Relaxed crystal structures

InTe (C2/m), relaxed in r2SCAN:
{"group": "C2/m", "cell": {"a": 19.031, "b": 4.335, "c": 11.26, "beta": 104.09}, "sites": [["In", "4i", 0.0663, 0, 0.5878], ["In", "4i", 0.6372, 0, 0.9255], ["In", "4i", 0.7463, 0, 0.8004], ["Te", "4i", 0.0415, 0, 0.8311], ["Te", "4i", 0.659, 0, 0.5548], ["Te", "4i", 0.654, 0, 0.1832]]}

InTe (P2/m), relaxed in r2SCAN+rVV10:
{"group": "P2/m", "cell": {"a": 13.492, "b": 4.305, "c": 10.04, "beta": 92.34}, "sites": [["In", "2m", 0.0632, 0, 0.1129], ["In", "2n", 0.3294, 0.5, 0.1943], ["In", "2n", 0.2178, 0.5, 0.4175], ["In", "2m", 0.5595, 0, 0.3871], ["Te", "2m", 0.2642, 0, 0.0261], ["Te", "2n", 0.0242, 0.5, 0.2921], ["Te", "2n", 0.5384, 0.5, 0.2], ["Te", "2m", 0.2276, 0, 0.6016]]}

InTe (C2/m), relaxed in r2SCAN:
{"group": "C2/m", "cell": {"a": 25.701, "b": 4.33, "c": 10.15, "beta": 125.84}, "sites": [["In", "4i", 0.0433, 0, 0.959], ["In", "4i", 0.718, 0, 0.1503], ["In", "4i", 0.6445, 0, 0.8128], ["Te", "4i", 0.1743, 0, 0.247], ["Te", "4i", 0.5198, 0, 0.7446], ["Te", "4i", 0.8541, 0, 0.369]]}

In3Te2Se (C2/m), relaxed in r2SCAN:
{"group": "C2/m", "cell": {"a": 18.605, "b": 4.244, "c": 11.042, "beta": 103.87}, "sites": [["In", "4i", 0.0674, 0, 0.5893], ["In", "4i", 0.6392, 0, 0.9315], ["In", "4i", 0.7508, 0, 0.8027], ["Te", "4i", 0.0397, 0, 0.8361], ["Te", "4i", 0.6633, 0, 0.5527], ["Se", "4i", 0.6581, 0, 0.1771]]}

InTe (R3m), relaxed in r2SCAN:
{"group": "R3m", "cell": {"a": 4.343, "c": 27.577}, "sites": [["In", "3a", 0, 0, 0], ["In", "3a", 0, 0, 0.1013], ["Te", "3a", 0, 0, 0.2836], ["Te", "3a", 0, 0, 0.4844]]}

InTe (P-62c), relaxed in r2SCAN:
{"group": "P-62c", "cell": {"a": 11.473, "c": 19.302}, "sites": [["In", "4e", 0, 0, 0.1779], ["In", "12i", 0.1424, 0.4306, 0.1777], ["In", "12i", 0.4293, 0.2861, 0.1776], ["Te", "4f", "1/3", "2/3", 0.1051], ["Te", "12i", 0.4764, 0.0959, 0.1057], ["Te", "12i", 0.7606, 0.9507, 0.1075]]}
